Relaxed crystal structures

BeZnSn2As4 (I-4), relaxed in HSE06:
{"group": "I-4", "cell": {"a": 5.732, "c": 11.552}, "sites": [["Be", "2a", 0, 0, 0], ["Zn", "2c", 0, 0.5, 0.25], ["Sn", "2b", 0, 0, 0.5], ["Sn", "2d", 0, 0.5, 0.75], ["As", "8g", 0.2137, 0.2349, 0.1191]]}

BeAl2SiN4 (I-42m), relaxed in HSE06:
{"group": "I-42m", "cell": {"a": 4.213, "c": 8.436}, "sites": [["Be", "2a", 0, 0, 0], ["Al", "4d", 0, 0.5, 0.25], ["Si", "2b", 0, 0, 0.5], ["N", "8i", 0.2437, 0.2437, 0.3832]]}

BeAl2SiN4 (Pc), relaxed in HSE06:
{"group": "Pn", "cell": {"a": 5.979, "b": 5.174, "c": 4.811, "beta": 90.06}, "sites": [["Al", "2a", 0, 0.839, 0], ["Be", "2a", 0.5005, 0.8276, 0.0046], ["Al", "2a", 0.2515, 0.3378, 0.0001], ["Si", "2a", 0.7508, 0.3288, 0.0042], ["N", "2a", 0.0131, 0.8393, 0.3933], ["N", "2a", 0.4887, 0.8216, 0.3734], ["N", "2a", 0.2432, 0.3485, 0.394], ["N", "2a", 0.7594, 0.3214, 0.3675]]}

BeAl2SiN4 (I-4), relaxed in HSE06:
{"group": "I-4", "cell": {"a": 4.219, "c": 8.37}, "sites": [["Al", "2a", 0, 0, 0], ["Al", "2c", 0, 0.5, 0.25], ["Be", "2d", 0, 0.5, 0.75], ["Si", "2b", 0, 0, 0.5], ["N", "8g", 0.2719, 0.2546, 0.1235]]}

Hg3BeSe4 (I-42m), relaxed in HSE06:
{"group": "I-42m", "cell": {"a": 5.917, "c": 11.737}, "sites": [["Hg", "2a", 0, 0, 0], ["Hg", "4d", 0, 0.5, 0.25], ["Be", "2b", 0, 0, 0.5], ["Se", "8i", 0.2196, 0.2196, 0.3884]]}

Zn4BeS5 (I-4), relaxed in HSE06:
{"group": "I-4", "cell": {"a": 8.382, "c": 5.315}, "sites": [["Be", "2a", 0, 0, 0], ["Zn", "8g", 0.2052, 0.3981, -0.0005], ["S", "8g", 0.0911, 0.1872, 0.2288], ["S", "2d", 0, 0.5, 0.75]]}
